Relaxed structures from a DFT study of RuCpEt(CO)2 adsorbed on α-cristobalite SiO2(101) with 2.4 OSiMe3 and 2.4 OH per nm²

They can include metastable forms and reference structures, such as a clean host or a free molecule. Learned potentials proposed many of the starting structures, and made any amorphous part.

A slab (C12H48O64Si36), relaxed in r2SCAN+rVV10 with the first 40 atoms held:
160
Lattice="12.8567 0 0 -2.0524 12.6918 0 0 0 29" pbc="T T F"
H 7.08 2.814 5
H 3.353 5.987 5
H -0.375 9.16 5
H 8.755 12.333 5
H 1.73 0.184 5.474
H 10.859 3.357 5.474
H 7.132 6.53 5.474
H 3.405 9.703 5.474
O 5.86 1.102 6.332
O 2.133 4.275 6.332
O 11.262 7.448 6.332
O 7.535 10.621 6.332
Si 6.589 2.542 6.355
Si 2.862 5.715 6.355
Si -0.866 8.888 6.355
Si 8.264 12.061 6.355
Si 2.254 0.294 6.843
O 9.267 0.518 6.773
Si 11.383 3.467 6.843
O 5.539 3.691 6.773
Si 7.656 6.64 6.843
O 1.812 6.864 6.773
Si 3.929 9.813 6.843
O 10.941 10.037 6.773
O 0 2.816 6.898
O 9.129 5.989 6.898
O 5.402 9.162 6.898
O 1.675 12.335 6.898
Si 5.232 0.017 7.345
O 2.383 1.84 7.29
Si 1.505 3.19 7.345
O 11.512 5.013 7.29
Si 10.634 6.363 7.345
O 7.785 8.186 7.29
Si 6.907 9.536 7.345
O 4.058 11.358 7.29
O 7.806 2.577 7.414
O 4.078 5.75 7.414
O 0.351 8.923 7.414
O 9.48 12.096 7.414
Si 9.104 1.722 7.835
Si 5.377 4.891 7.847
Si 1.649 8.069 7.839
O 10.411 2.671 7.866
O 6.681 5.845 7.866
O 2.957 9.016 7.865
Si 10.778 11.235 7.854
O -0.774 12.19 7.865
O 5.281 0.634 8.836
O 10.676 7.001 8.828
O 6.936 10.15 8.847
O 1.521 3.801 8.85
O 8.88 1.123 9.309
O 5.181 4.295 9.334
O 1.431 7.486 9.324
O 10.586 10.64 9.344
O 9.605 5.069 10.215
O 2.117 11.408 10.237
Si 4.837 0.187 10.321
O 0.485 1.887 10.3
Si 10.246 6.551 10.316
O 5.873 8.226 10.26
Si 6.507 9.711 10.341
Si 1.12 3.372 10.358
O 11.093 0.575 10.653
O 7.373 3.765 10.735
O 3.631 6.935 10.676
Si 9.597 1.163 10.751
Si 5.861 4.324 10.8
Si 2.135 7.527 10.774
O -0.112 10.097 10.79
Si -1.621 10.669 10.829
O 3.731 1.218 10.881
O 9.135 7.567 10.896
O 5.398 10.724 10.941
O 0.02 4.379 10.984
O 6.107 0.232 11.313
Si 12.548 0.883 11.293
O 9.686 2.673 11.33
O 2.412 3.431 11.325
Si 8.873 4.067 11.258
O 11.529 6.597 11.289
Si 5.102 7.227 11.275
O 7.769 9.756 11.343
Si 1.388 10.424 11.303
O 5.912 5.834 11.388
O 2.208 9.031 11.374
O -1.555 12.181 11.405
O 8.723 0.245 11.737
Si 3.637 2.512 11.847
O 4.997 3.385 11.782
O 1.276 6.596 11.761
O 10.343 9.748 11.809
Si 5.315 12.064 11.849
Si -0.088 5.736 11.864
Si 8.998 8.852 11.875
O 12.446 1.487 12.795
O 8.915 4.677 12.76
O 5.05 7.832 12.78
O 1.428 11.062 12.795
H 12.068 2.364 12.908
H 8.46 5.508 12.925
H 4.666 8.706 12.907
H 1.079 11.95 12.923
O 3.391 1.994 13.348
O -0.309 5.403 13.422
O 8.73 8.332 13.365
H 0.013 8.488 13.448
O 5.141 11.694 13.403
H 7.659 2.139 13.63
H 11.176 8.205 13.847
H 5.973 1.732 13.955
H 3.861 4.962 14.165
C -0.664 8.135 14.231
H 9.892 0.361 14.277
H 6.402 9.878 14.321
C 6.984 1.689 14.364
H 0.926 3.615 14.402
H 6.845 6.054 14.379
H 2.25 6.812 14.551
H 5.24 3.996 14.687
Si -0.182 6.415 14.748
Si 5.453 12.633 14.752
Si 3.18 2.669 14.859
C 4.195 4.231 14.905
Si 8.086 8.128 14.878
H 0.84 1.974 15.044
C 1.363 2.929 15.129
H 8.434 5.628 15.054
C 7.611 6.341 15.106
H -0.571 8.832 15.066
C 6.551 9.151 15.119
C 7.279 12.653 15.125
H 5.665 8.517 15.159
H 7.019 2.318 15.258
C 1.575 6.505 15.353
H 7.685 11.67 15.363
H 10.535 5.624 15.711
H 1.937 5.564 15.762
H 3.413 11.774 15.829
H 4.158 4.716 15.884
H 9.668 9.695 15.946
H 3.333 0.468 15.974
H 9.524 0.615 15.981
C 11.574 5.658 16.043
H 4.86 1.342 16.126
C 3.777 1.454 16.131
H 1.177 3.329 16.13
H 7.152 6.235 16.093
H 1.64 7.26 16.142
H 10.242 8.038 16.137
C 9.352 8.665 16.132
H 6.621 9.697 16.061
C 4.457 11.878 16.128
H 11.891 4.631 16.238
H 4.828 10.884 16.377
H 11.613 6.207 16.986
H 4.49 12.487 17.034
H 3.481 1.792 17.128
H 8.909 8.628 17.131
